Relaxed structures from a DFT study of these cases:
- bis(tert-butylimido)bis(dimethylamido)molybdenum adsorbed on a full inhibitor layer of ethanol (bound by EtOH → C2H5O* + ½ H2; 6.7 per nm²) on bare TiN(100)
- the reaction Mo(NtBu)2(NMe2)2 → Mo(NtBu)2(NMe2)* + NMe2* (Mo(NtBu)2(NMe2)2 = bis(tert-butylimido)bis(dimethylamido)molybdenum) at a full inhibitor layer of ethanol (bound by EtOH → C2H5O* + ½ H2; 6.7 per nm²) on bare TiN(100)
- the reaction [C2H5O]* + Mo(NtBu)2(NMe2)2 → NMe2* + [C2H5O]Mo(NtBu)2(NMe2) (Mo(NtBu)2(NMe2)2 = bis(tert-butylimido)bis(dimethylamido)molybdenum) at a full inhibitor layer of ethanol (bound by EtOH → C2H5O* + ½ H2; 6.7 per nm²) on bare TiN(100)
- bis(tert-butylimido)bis(dimethylamido)molybdenum adsorbed on a full inhibitor layer of ethanol (bound by EtOH → C2H5O* + ½ H2; 6.7 per nm²), less one molecule per cell, on bare TiN(100)
- the reaction Mo(NtBu)2(NMe2)2 → Mo(NtBu)2(NMe2)* + NMe2* (Mo(NtBu)2(NMe2)2 = bis(tert-butylimido)bis(dimethylamido)molybdenum) at a full inhibitor layer of ethanol (bound by EtOH → C2H5O* + ½ H2; 6.7 per nm²), less one molecule per cell, on bare TiN(100)
- the reaction [C2H5O]* + Mo(NtBu)2(NMe2)2 → NMe2* + [C2H5O]Mo(NtBu)2(NMe2) (Mo(NtBu)2(NMe2)2 = bis(tert-butylimido)bis(dimethylamido)molybdenum) at a full inhibitor layer of ethanol (bound by EtOH → C2H5O* + ½ H2; 6.7 per nm²), less one molecule per cell, on bare TiN(100)

They can include metastable forms and reference structures, such as a clean host or a free molecule. Learned potentials proposed many of the starting structures, and made any amorphous part.

A slab (C34H85MoN84O11Ti80), relaxed in r2SCAN+rVV10 with the first 80 atoms held:
295
Lattice="13.3585 0 0 0 13.3585 0 0 0 32.5" pbc="T T F"
N 0 0 6
N 6.679 0 6
Ti 4.676 0.668 6
Ti 11.355 0.668 6
N 2.672 1.336 6
N 9.351 1.336 6
Ti 0.668 2.004 6
Ti 7.347 2.004 6
N 5.343 2.672 6
N 12.023 2.672 6
Ti 3.34 3.34 6
Ti 10.019 3.34 6
N 1.336 4.008 6
N 8.015 4.008 6
Ti 6.011 4.676 6
Ti 12.691 4.676 6
N 4.008 5.343 6
N 10.687 5.343 6
Ti 2.004 6.011 6
Ti 8.683 6.011 6
N 0 6.679 6
N 6.679 6.679 6
Ti 4.676 7.347 6
Ti 11.355 7.347 6
N 2.672 8.015 6
N 9.351 8.015 6
Ti 0.668 8.683 6
Ti 7.347 8.683 6
N 5.343 9.351 6
N 12.023 9.351 6
Ti 3.34 10.019 6
Ti 10.019 10.019 6
N 1.336 10.687 6
N 8.015 10.687 6
Ti 6.011 11.355 6
Ti 12.691 11.355 6
N 4.008 12.023 6
N 10.687 12.023 6
Ti 2.004 12.691 6
Ti 8.683 12.691 6
Ti 0 0 8.112
Ti 6.679 0 8.112
N 4.676 0.668 8.112
N 11.355 0.668 8.112
Ti 2.672 1.336 8.112
Ti 9.351 1.336 8.112
N 0.668 2.004 8.112
N 7.347 2.004 8.112
Ti 5.343 2.672 8.112
Ti 12.023 2.672 8.112
N 3.34 3.34 8.112
N 10.019 3.34 8.112
Ti 1.336 4.008 8.112
Ti 8.015 4.008 8.112
N 6.011 4.676 8.112
N 12.691 4.676 8.112
Ti 4.008 5.343 8.112
Ti 10.687 5.343 8.112
N 2.004 6.011 8.112
N 8.683 6.011 8.112
Ti 0 6.679 8.112
Ti 6.679 6.679 8.112
N 4.676 7.347 8.112
N 11.355 7.347 8.112
Ti 2.672 8.015 8.112
Ti 9.351 8.015 8.112
N 0.668 8.683 8.112
N 7.347 8.683 8.112
Ti 5.343 9.351 8.112
Ti 12.023 9.351 8.112
N 3.34 10.019 8.112
N 10.019 10.019 8.112
Ti 1.336 10.687 8.112
Ti 8.015 10.687 8.112
N 6.011 11.355 8.112
N 12.691 11.355 8.112
Ti 4.008 12.023 8.112
Ti 10.687 12.023 8.112
N 2.004 12.691 8.112
N 8.683 12.691 8.112
Ti 4.669 0.637 10.225
Ti 11.403 0.698 10.218
N 9.36 1.331 10.244
Ti 0.671 1.982 10.229
Ti 7.347 2.007 10.223
N 5.344 2.673 10.244
Ti 3.337 3.331 10.23
Ti 10.024 3.368 10.221
Ti 12.655 4.643 10.217
Ti 6.018 4.712 10.221
Ti 2.043 6.047 10.217
Ti 8.68 5.978 10.223
N 0.003 6.671 10.235
Ti 4.661 7.323 10.224
Ti 11.352 7.351 10.217
N 9.345 8.006 10.231
Ti 0.663 8.689 10.225
Ti 7.342 8.683 10.219
N 12.02 9.349 10.245
N 5.339 9.352 10.243
Ti 3.33 10.013 10.232
Ti 10.018 10.019 10.208
N 1.34 10.7 10.237
Ti 12.698 11.346 10.218
Ti 6.02 11.383 10.221
N 10.684 12.035 10.233
Ti 2.005 12.734 10.236
Ti 8.642 12.661 10.205
N 6.676 0.006 10.262
N 2.677 1.344 10.262
N 12.026 2.671 10.267
N 1.332 4.016 10.25
N 8.014 4.001 10.262
N 4.01 5.337 10.268
N 10.685 5.349 10.262
N 6.68 6.685 10.263
N 2.67 8.024 10.261
N 8.011 10.679 10.254
N 4.002 12.018 10.268
N 0.006 13.354 10.259
Ti 9.352 1.336 12.204
Ti 5.348 2.665 12.21
Ti 1.339 4.01 12.225
Ti 13.352 6.706 12.201
Ti 9.355 8.025 12.206
Ti 5.335 9.349 12.211
Ti 1.318 10.664 12.226
Ti 10.686 12.007 12.198
N 4.68 0.681 12.316
N 11.352 0.658 12.335
N 0.68 2.024 12.304
N 7.353 1.996 12.298
N 3.341 3.338 12.308
N 10.026 3.323 12.299
N 6.026 4.665 12.303
N 12.701 4.694 12.302
N 1.989 6.018 12.338
N 8.687 6.017 12.303
N 4.669 7.367 12.308
N 11.355 7.357 12.297
N 0.646 8.689 12.331
N 7.343 8.688 12.298
N 3.331 10.008 12.314
N 10.019 10.02 12.295
N 6.016 11.337 12.297
N 12.671 11.33 12.268
N 2.003 12.703 12.312
N 8.703 12.688 12.318
Ti 4.003 5.351 12.543
Ti 4.001 12.039 12.529
Ti 13.357 13.349 12.544
Ti 12.028 2.674 12.579
Ti 8.016 4 12.56
Ti 10.705 5.347 12.552
Ti 6.698 6.68 12.553
Ti 2.666 8.026 12.624
Ti 11.989 9.361 12.56
Ti 8.012 10.664 12.563
Ti 6.709 13.348 12.556
Ti 2.676 1.363 12.653
O 4.102 5.218 14.346
O 4.042 11.871 14.348
O 6.745 0.065 14.367
O 2.692 1.413 14.442
O 12.105 2.73 14.373
O 8.067 3.864 14.361
O 10.698 5.505 14.37
O 6.703 6.823 14.357
O 2.59 8.022 14.433
O 11.902 9.351 14.385
O 8.11 10.621 14.372
N 13.296 12.957 14.448
H 1.747 11.869 14.582
H 0.237 10.892 14.716
H 1.312 3.568 14.794
H 0.167 4.961 14.832
H 11.474 0.552 14.89
H 4.336 9.914 14.869
H 10.108 7.373 14.996
H 6.457 8.747 15.001
C 0.722 11.851 14.961
H 4.555 3.388 15.114
H 5.878 4.583 15.123
H 5.729 11.009 15.106
H 6.197 1.849 15.199
H 8.601 2.072 15.198
H 8.913 6.076 15.182
C 4.637 10.923 15.197
H 9.954 10.892 15.196
H 11.518 12.157 15.247
C 12.099 13.095 15.249
H 5.026 0.526 15.341
C 4.803 4.448 15.285
C 9.98 6.308 15.272
H 5.113 7.627 15.342
H 12.427 7.6 15.297
C 6.208 7.721 15.312
H 0.294 8.874 15.309
C 6.092 0.768 15.386
C 8.696 3.156 15.392
H 9.767 3.397 15.382
C 0.506 4.065 15.354
C 12.579 8.685 15.413
C 8.905 11.154 15.395
H 8.807 12.25 15.379
H 2.756 6.311 15.509
H 1.14 6.994 15.454
C 2.203 7.248 15.543
C 12.697 3.123 15.572
C 2.457 0.941 15.747
H 2.883 13.296 15.818
H 1.373 0.853 15.887
H 13.032 2.226 16.12
H 0.795 11.889 16.06
H 11.942 3.62 16.194
H 0.931 4.366 16.315
H 12.36 13.3 16.301
H 7.893 7.621 16.646
C 4.202 11.122 16.636
C 6.669 0.416 16.744
H 4.11 1.97 16.71
C 8.062 3.509 16.726
C 4.42 4.838 16.7
C 10.473 6.088 16.689
C 6.817 7.454 16.675
C 8.491 10.597 16.742
H 3.123 10.998 16.742
H 7.724 0.69 16.807
C 3.035 1.833 16.82
H 2.555 2.81 16.821
H 7.018 3.199 16.753
H 11.535 6.322 16.773
C 2.451 7.977 16.847
C 12.099 9.145 16.774
H 8.738 9.538 16.812
H 8.099 4.587 16.881
H 3.356 4.682 16.871
H 4.638 5.889 16.885
H 1.896 8.917 16.893
H 11.026 8.977 16.884
H 12.296 10.212 16.901
H 7.414 10.702 16.885
H 6.587 12.703 16.922
H 10.336 5.047 16.986
H 6.643 6.424 16.985
H 3.512 8.206 16.967
H 4.466 12.121 16.985
H 10.144 1.008 17.258
H 4.693 10.394 17.287
H 4.968 4.238 17.43
H 9.927 6.716 17.397
H 6.388 8.123 17.425
H 6.132 0.938 17.54
H 8.583 3.022 17.551
H 12.616 8.599 17.567
H 8.999 11.124 17.553
H 2.14 7.35 17.687
H 2.839 1.372 17.793
H 10.99 12.096 17.896
H 10.777 2.409 18.146
H 13.301 5.523 18.133
C 10.511 1.355 18.236
N 11.659 0.579 18.653
H 2.245 4.66 18.748
C 11.329 12.539 18.842
H 9.684 1.26 18.954
Mo 0.067 1.37 18.973
H 11.944 5.291 19.243
C 13.018 5.478 19.187
H 12.199 11.985 19.191
H 3.536 12.602 19.16
N 0.125 3.105 19.265
H 13.228 6.449 19.644
H 10.517 12.422 19.574
H 2.402 11.354 19.692
N 1.203 0.349 19.835
C 1.938 4.637 19.795
C 0.435 4.363 19.896
C 3.042 12.171 20.032
H 3.587 1.496 20.321
H 2.502 3.849 20.297
H 2.189 5.599 20.251
H 3.806 11.766 20.701
C 2.21 13.239 20.751
C 3.113 1.036 21.191
H 12.3 4.066 21.436
C 0.009 4.282 21.366
H 2.522 1.798 21.702
H 0.856 11.809 21.658
H 3.894 0.684 21.869
H 0.553 3.481 21.868
H 0.213 5.226 21.878
C 1.506 12.629 21.969
H 0.895 0.025 22.465
H 2.239 12.244 22.681

A slab (C34H85MoN84O11Ti80, net moment 1 μB), relaxed in r2SCAN+rVV10 with the first 80 atoms held:
295
Lattice="13.3585 0 0 0 13.3585 0 0 0 32.5" pbc="T T F"
N 0 0 6
N 6.679 0 6
Ti 4.676 0.668 6
Ti 11.355 0.668 6
N 2.672 1.336 6
N 9.351 1.336 6
Ti 0.668 2.004 6
Ti 7.347 2.004 6
N 5.343 2.672 6
N 12.023 2.672 6
Ti 3.34 3.34 6
Ti 10.019 3.34 6
N 1.336 4.008 6
N 8.015 4.008 6
Ti 6.011 4.676 6
Ti 12.691 4.676 6
N 4.008 5.343 6
N 10.687 5.343 6
Ti 2.004 6.011 6
Ti 8.683 6.011 6
N 0 6.679 6
N 6.679 6.679 6
Ti 4.676 7.347 6
Ti 11.355 7.347 6
N 2.672 8.015 6
N 9.351 8.015 6
Ti 0.668 8.683 6
Ti 7.347 8.683 6
N 5.343 9.351 6
N 12.023 9.351 6
Ti 3.34 10.019 6
Ti 10.019 10.019 6
N 1.336 10.687 6
N 8.015 10.687 6
Ti 6.011 11.355 6
Ti 12.691 11.355 6
N 4.008 12.023 6
N 10.687 12.023 6
Ti 2.004 12.691 6
Ti 8.683 12.691 6
Ti 0 0 8.112
Ti 6.679 0 8.112
N 4.676 0.668 8.112
N 11.355 0.668 8.112
Ti 2.672 1.336 8.112
Ti 9.351 1.336 8.112
N 0.668 2.004 8.112
N 7.347 2.004 8.112
Ti 5.343 2.672 8.112
Ti 12.023 2.672 8.112
N 3.34 3.34 8.112
N 10.019 3.34 8.112
Ti 1.336 4.008 8.112
Ti 8.015 4.008 8.112
N 6.011 4.676 8.112
N 12.691 4.676 8.112
Ti 4.008 5.343 8.112
Ti 10.687 5.343 8.112
N 2.004 6.011 8.112
N 8.683 6.011 8.112
Ti 0 6.679 8.112
Ti 6.679 6.679 8.112
N 4.676 7.347 8.112
N 11.355 7.347 8.112
Ti 2.672 8.015 8.112
Ti 9.351 8.015 8.112
N 0.668 8.683 8.112
N 7.347 8.683 8.112
Ti 5.343 9.351 8.112
Ti 12.023 9.351 8.112
N 3.34 10.019 8.112
N 10.019 10.019 8.112
Ti 1.336 10.687 8.112
Ti 8.015 10.687 8.112
N 6.011 11.355 8.112
N 12.691 11.355 8.112
Ti 4.008 12.023 8.112
Ti 10.687 12.023 8.112
N 2.004 12.691 8.112
N 8.683 12.691 8.112
Ti 4.667 0.637 10.224
Ti 11.402 0.696 10.221
N 9.361 1.331 10.243
Ti 0.671 1.98 10.231
Ti 7.347 2.007 10.221
N 5.344 2.673 10.242
Ti 3.337 3.332 10.229
Ti 10.025 3.367 10.221
N 1.332 4.015 10.248
Ti 12.656 4.643 10.216
Ti 6.018 4.712 10.221
Ti 2.044 6.046 10.216
Ti 8.681 5.977 10.221
N 0.004 6.67 10.232
Ti 4.659 7.322 10.225
Ti 11.352 7.351 10.216
N 9.344 8.006 10.23
Ti 0.664 8.688 10.225
Ti 7.34 8.682 10.218
N 12.021 9.349 10.245
N 5.338 9.352 10.243
Ti 3.331 10.014 10.233
Ti 10.022 10.019 10.207
N 1.34 10.7 10.236
Ti 12.696 11.347 10.22
Ti 6.016 11.383 10.219
N 10.684 12.035 10.233
Ti 2.004 12.733 10.238
Ti 8.642 12.662 10.205
N 6.675 0.006 10.261
N 2.676 1.343 10.262
N 12.026 2.669 10.269
N 8.015 4.001 10.262
N 4.01 5.337 10.269
N 10.685 5.349 10.261
N 6.681 6.685 10.263
N 2.67 8.024 10.262
N 8.01 10.678 10.253
N 4.001 12.018 10.268
N 0.004 13.353 10.264
Ti 9.353 1.335 12.204
Ti 5.348 2.666 12.208
Ti 1.341 4.011 12.223
Ti 13.354 6.706 12.199
Ti 9.355 8.026 12.205
Ti 5.333 9.347 12.212
Ti 1.32 10.665 12.225
Ti 10.684 12.003 12.203
N 4.678 0.683 12.311
N 11.349 0.659 12.348
N 0.679 2.019 12.303
N 7.353 1.998 12.296
N 3.341 3.339 12.304
N 10.028 3.324 12.301
N 6.027 4.665 12.307
N 12.701 4.693 12.295
N 1.99 6.017 12.338
N 8.688 6.016 12.303
N 4.668 7.364 12.309
N 11.356 7.355 12.294
N 0.65 8.688 12.329
N 7.345 8.69 12.301
N 3.332 10.01 12.317
N 10.021 10.015 12.293
N 6.013 11.337 12.303
N 12.672 11.327 12.271
N 2.001 12.703 12.316
N 8.698 12.693 12.303
Ti 10.706 5.348 12.548
Ti 6.701 6.674 12.542
Ti 8.002 10.666 12.53
Ti 4.001 12.04 12.537
Ti 13.345 13.346 12.547
Ti 2.673 1.363 12.644
Ti 12.034 2.677 12.577
Ti 8.017 4 12.556
Ti 4.002 5.349 12.55
Ti 2.668 8.023 12.628
Ti 11.99 9.356 12.556
Ti 6.706 13.354 12.551
O 6.735 0.079 14.357
O 2.697 1.439 14.437
O 12.142 2.751 14.372
O 8.08 3.856 14.364
O 4.102 5.193 14.358
O 10.711 5.506 14.367
O 6.705 6.834 14.356
O 2.618 8.023 14.434
O 11.931 9.31 14.393
O 8.166 10.685 14.356
O 4.036 11.903 14.356
H 1.695 11.808 14.544
N 13.277 12.956 14.469
H 10.136 11.167 14.63
H 1.342 3.645 14.737
H 0.185 5.031 14.727
H 6.316 8.804 14.757
H 0.156 10.891 14.783
H 11.486 0.587 14.963
H 5.873 4.394 14.995
H 10.174 7.384 15.009
H 4.301 9.978 14.991
C 0.689 11.834 14.972
H 8.683 2.044 15.113
H 4.444 3.326 15.099
H 0.412 8.79 15.102
H 5.718 11.054 15.147
C 9.152 11.331 15.109
H 8.949 12.412 15.119
C 4.805 4.357 15.242
H 8.946 6.114 15.201
H 12.547 7.515 15.164
C 6.188 7.808 15.215
H 6.257 1.842 15.272
C 8.778 3.125 15.332
H 9.842 3.379 15.267
C 0.534 4.159 15.281
C 10.021 6.321 15.28
H 5.112 7.629 15.341
C 12.714 8.596 15.314
C 4.625 10.998 15.254
C 12.165 13.186 15.347
H 5.066 0.538 15.416
C 6.14 0.757 15.423
C 12.735 3.214 15.547
H 1.321 6.99 15.635
C 2.362 7.337 15.634
H 11.619 12.257 15.566
C 2.383 0.97 15.724
H 2.992 6.449 15.655
H 1.293 0.901 15.799
H 2.784 13.318 15.818
H 13.078 2.356 16.14
H 11.971 3.733 16.139
H 0.825 11.906 16.065
H 0.974 4.51 16.218
H 12.535 0.183 16.348
H 7.96 8.069 16.403
C 6.912 7.807 16.547
H 9.431 9.712 16.485
C 9.227 10.783 16.516
C 6.775 0.34 16.737
C 8.228 3.421 16.716
C 4.603 4.778 16.687
C 10.517 6.081 16.694
C 12.39 8.982 16.744
C 4.214 11.3 16.683
H 7.831 0.614 16.761
C 2.916 1.846 16.835
H 4.005 1.907 16.826
H 2.513 2.856 16.768
H 7.206 3.059 16.82
H 4.956 5.799 16.839
H 11.584 6.296 16.78
C 2.615 8.216 16.841
H 2.013 9.126 16.801
H 3.135 11.197 16.813
H 8.224 4.497 16.893
H 3.666 8.505 16.898
H 12.572 10.048 16.904
H 6.703 12.617 16.859
H 3.551 4.734 16.976
H 10.359 5.041 16.981
H 6.863 6.822 17.017
H 11.347 8.773 16.979
H 8.286 10.942 17.046
H 4.494 12.318 16.955
H 10.036 11.272 17.063
H 6.467 8.542 17.224
H 5.162 4.119 17.354
H 9.977 6.713 17.404
H 13.018 8.418 17.438
H 4.71 10.615 17.376
H 8.841 2.943 17.486
H 6.275 0.819 17.583
H 2.601 1.42 17.791
H 2.361 7.676 17.757
H 13.108 4.287 18.214
H 10.306 1.029 18.529
H 9.302 12.929 18.541
Mo 13.091 0.102 18.785
C 10.127 0.087 19.047
H 11.574 3.951 19.026
N 11.325 12.62 19.041
H 3.659 12.718 19.007
H 2.637 10.378 19.065
N 13.111 1.801 19.229
H 1.923 3.402 19.186
C 12.632 4.165 19.188
H 10.281 10.803 19.246
N 1.024 12.461 19.428
H 12.718 5.105 19.737
H 12.001 10.742 19.682
C 11.103 11.355 19.719
C 13.295 3.023 19.968
C 3.346 12.858 20.041
H 9.801 0.311 20.073
C 2.338 10.558 20.098
H 3.164 0.563 20.205
C 1.428 3.312 20.154
H 1.435 9.98 20.3
C 2.076 12.052 20.325
H 1.9 2.498 20.707
H 1.575 4.241 20.71
H 4.158 12.537 20.698
H 3.134 10.205 20.759
H 10.828 11.515 20.772
H 11.554 2.645 21.202
C 12.615 2.862 21.333
C 1.61 12.293 21.764
H 13.07 2.037 21.883
H 12.717 3.777 21.921
H 1.418 13.356 21.921
H 0.686 11.745 21.959
H 2.37 11.963 22.476

A slab (C34H85MoN84O11Ti80), relaxed in r2SCAN+rVV10 with the first 80 atoms held:
295
Lattice="13.3585 0 0 0 13.3585 0 0 0 32.5" pbc="T T F"
N 0 0 6
N 6.679 0 6
Ti 4.676 0.668 6
Ti 11.355 0.668 6
N 2.672 1.336 6
N 9.351 1.336 6
Ti 0.668 2.004 6
Ti 7.347 2.004 6
N 5.343 2.672 6
N 12.023 2.672 6
Ti 3.34 3.34 6
Ti 10.019 3.34 6
N 1.336 4.008 6
N 8.015 4.008 6
Ti 6.011 4.676 6
Ti 12.691 4.676 6
N 4.008 5.343 6
N 10.687 5.343 6
Ti 2.004 6.011 6
Ti 8.683 6.011 6
N 0 6.679 6
N 6.679 6.679 6
Ti 4.676 7.347 6
Ti 11.355 7.347 6
N 2.672 8.015 6
N 9.351 8.015 6
Ti 0.668 8.683 6
Ti 7.347 8.683 6
N 5.343 9.351 6
N 12.023 9.351 6
Ti 3.34 10.019 6
Ti 10.019 10.019 6
N 1.336 10.687 6
N 8.015 10.687 6
Ti 6.011 11.355 6
Ti 12.691 11.355 6
N 4.008 12.023 6
N 10.687 12.023 6
Ti 2.004 12.691 6
Ti 8.683 12.691 6
Ti 0 0 8.112
Ti 6.679 0 8.112
N 4.676 0.668 8.112
N 11.355 0.668 8.112
Ti 2.672 1.336 8.112
Ti 9.351 1.336 8.112
N 0.668 2.004 8.112
N 7.347 2.004 8.112
Ti 5.343 2.672 8.112
Ti 12.023 2.672 8.112
N 3.34 3.34 8.112
N 10.019 3.34 8.112
Ti 1.336 4.008 8.112
Ti 8.015 4.008 8.112
N 6.011 4.676 8.112
N 12.691 4.676 8.112
Ti 4.008 5.343 8.112
Ti 10.687 5.343 8.112
N 2.004 6.011 8.112
N 8.683 6.011 8.112
Ti 0 6.679 8.112
Ti 6.679 6.679 8.112
N 4.676 7.347 8.112
N 11.355 7.347 8.112
Ti 2.672 8.015 8.112
Ti 9.351 8.015 8.112
N 0.668 8.683 8.112
N 7.347 8.683 8.112
Ti 5.343 9.351 8.112
Ti 12.023 9.351 8.112
N 3.34 10.019 8.112
N 10.019 10.019 8.112
Ti 1.336 10.687 8.112
Ti 8.015 10.687 8.112
N 6.011 11.355 8.112
N 12.691 11.355 8.112
Ti 4.008 12.023 8.112
Ti 10.687 12.023 8.112
N 2.004 12.691 8.112
N 8.683 12.691 8.112
Ti 4.677 0.64 10.22
Ti 11.364 0.719 10.226
N 9.349 1.334 10.244
Ti 0.672 2.003 10.221
Ti 7.35 2.006 10.227
N 5.346 2.674 10.244
Ti 3.342 3.329 10.221
Ti 10.021 3.369 10.229
N 1.332 4.02 10.238
Ti 12.647 4.635 10.221
Ti 6.015 4.713 10.22
Ti 2.042 6.04 10.213
Ti 8.676 5.985 10.23
N 0.001 6.666 10.236
Ti 4.668 7.322 10.222
Ti 11.348 7.359 10.229
N 9.346 8.006 10.239
Ti 0.667 8.684 10.217
Ti 7.351 8.681 10.233
N 5.345 9.351 10.246
Ti 3.337 10.008 10.221
Ti 10.018 10.016 10.227
N 1.34 10.699 10.231
Ti 12.681 11.319 10.217
Ti 6.019 11.383 10.223
N 10.684 12.034 10.236
Ti 2.041 12.723 10.21
Ti 8.646 12.657 10.212
N 0.003 13.349 10.236
N 6.679 0.005 10.264
N 2.678 1.341 10.255
N 12.02 2.671 10.254
N 8.01 4.004 10.259
N 4.009 5.337 10.265
N 10.683 5.35 10.273
N 6.68 6.687 10.265
N 2.673 8.021 10.257
N 12.021 9.347 10.257
N 8.013 10.677 10.261
N 4.012 12.015 10.266
Ti 0.003 0.014 12.211
Ti 9.347 1.341 12.216
Ti 5.341 2.667 12.214
Ti 1.337 3.989 12.207
Ti 13.353 6.695 12.203
Ti 9.362 8.025 12.235
Ti 5.34 9.352 12.217
Ti 1.332 10.679 12.207
Ti 10.696 12.011 12.209
N 4.676 0.681 12.314
N 0.678 2.002 12.295
N 7.347 1.999 12.301
N 3.332 3.329 12.308
N 10.012 3.331 12.313
N 6.009 4.668 12.302
N 12.706 4.668 12.327
N 1.985 6.013 12.317
N 8.673 6.021 12.3
N 4.664 7.364 12.314
N 11.37 7.363 12.314
N 0.662 8.686 12.303
N 7.345 8.691 12.32
N 3.332 10.008 12.304
N 10.033 10.019 12.316
N 6.021 11.339 12.303
N 12.697 11.37 12.342
N 1.993 12.689 12.318
N 8.7 12.692 12.327
N 11.351 0.661 12.362
Ti 3.987 5.354 12.538
Ti 3.994 12.034 12.525
Ti 2.672 1.343 12.569
Ti 12.027 2.641 12.604
Ti 7.995 4.016 12.554
Ti 10.693 5.337 12.562
Ti 6.681 6.68 12.578
Ti 2.665 8.026 12.571
Ti 12.034 9.362 12.571
Ti 8.014 10.674 12.575
Ti 6.697 13.351 12.565
O 4.042 11.842 14.346
O 6.671 0.105 14.379
O 2.557 1.265 14.393
O 8.012 3.913 14.356
O 3.988 5.175 14.356
O 10.739 5.5 14.352
O 6.622 6.782 14.378
O 2.521 7.978 14.393
O 12.145 9.452 14.402
O 8.138 10.687 14.389
N 12.117 2.542 14.535
H 10.011 8.21 14.597
H 4.531 9.872 14.637
H 4.393 3.191 14.679
H 13.22 4.33 14.692
H 10.922 0.845 14.888
H 0.714 0.652 15.026
H 1.984 12.761 15.013
H 6.307 1.982 15.1
H 8.631 2.114 15.117
H 1.852 6.165 15.056
H 8.751 7.015 15.093
H 0.657 7.492 15.096
H 0.654 9.915 15.119
C 4.656 10.858 15.127
H 12.839 11.247 15.114
C 1.779 0.457 15.237
H 4.936 0.849 15.165
H 9.819 3.439 15.154
C 4.524 4.171 15.173
H 4.983 7.665 15.208
H 10.005 11.015 15.155
H 5.732 11.067 15.191
H 8.869 12.394 15.237
C 6.022 0.939 15.304
C 8.761 3.199 15.299
C 12.919 3.476 15.301
H 5.601 4.348 15.296
C 1.718 7.234 15.271
C 9.72 7.452 15.338
H 6.501 8.603 15.294
C 12.95 10.164 15.298
C 8.956 11.302 15.345
C 11.564 1.546 15.425
C 10.774 6.367 15.448
C 6.066 7.594 15.379
H 11.775 6.821 15.516
H 0.465 2.99 15.7
H 12.352 0.964 15.931
H 10.977 2.016 16.227
H 12.343 3.868 16.151
H 9.638 7.995 16.282
H 2.742 3.927 16.353
H 10.614 5.776 16.36
H 2.952 10.568 16.406
C 3.807 4.112 16.508
C 4.021 10.775 16.5
C 6.408 0.574 16.725
C 2.078 0.732 16.698
C 8.319 3.544 16.703
C 2.09 7.517 16.713
C 12.577 9.843 16.733
C 8.548 10.884 16.745
H 7.253 3.346 16.834
H 5.953 6.016 16.847
C 6.34 7.032 16.763
H 3.134 0.542 16.901
H 7.489 0.652 16.864
H 8.499 4.601 16.909
H 3.148 7.299 16.87
H 12.7 8.776 16.933
H 8.638 9.803 16.866
H 11.534 10.108 16.92
H 7.51 11.163 16.933
H 1.859 1.768 16.963
H 7.41 7.007 16.974
H 1.911 8.562 16.969
H 4.144 11.715 17.042
H 6.103 12.911 16.953
H 4.209 3.3 17.121
H 3.918 5.051 17.054
H 4.476 9.972 17.085
H 1.48 0.076 17.336
H 5.921 1.247 17.437
H 8.873 2.95 17.434
H 1.503 6.889 17.389
H 13.209 10.402 17.428
H 5.854 7.654 17.521
H 9.177 11.376 17.491
H 12.834 5.599 17.6
H 10.258 0.349 17.817
H 0.193 3.244 18.118
H 11.86 0.687 18.488
O 11.304 4.626 18.513
C 12.624 5.134 18.572
C 10.907 0.188 18.68
H 1.295 4.436 18.831
H 11.089 12.473 18.786
C 0.276 4.04 18.859
H 6.52 4.434 19.083
H 8.234 0.305 19.313
H 12.685 5.92 19.338
H 7.335 2.914 19.502
H 7.638 6.562 19.605
N 10.065 2.168 19.775
H 0.096 3.611 19.848
C 7.172 3.942 19.818
C 10.259 0.753 19.949
Mo 10.241 3.903 19.938
N 8.433 4.644 19.921
C 8.885 0.109 20.167
C 8.264 6.026 20.33
H 8.988 12.385 20.282
H 9.227 6.537 20.383
H 6.643 3.938 20.782
H 12.14 0.96 20.997
H 8.414 0.514 21.065
C 11.166 0.494 21.154
H 7.782 6.098 21.316
H 11.312 12.779 21.299
N 10.997 4.374 21.446
H 10.725 0.913 22.059
H 0.191 4.161 22.271
H 12.369 6.394 22.505
H 12.688 2.66 22.648
C 11.468 4.444 22.803
C 12.806 3.707 22.927
H 10.699 6.451 23.091
C 11.649 5.921 23.175
H 10.279 2.753 23.451
H 9.464 4.314 23.614
C 10.421 3.8 23.719
H 13.175 3.756 23.954
H 12.013 6.015 24.201
H 10.739 3.857 24.762
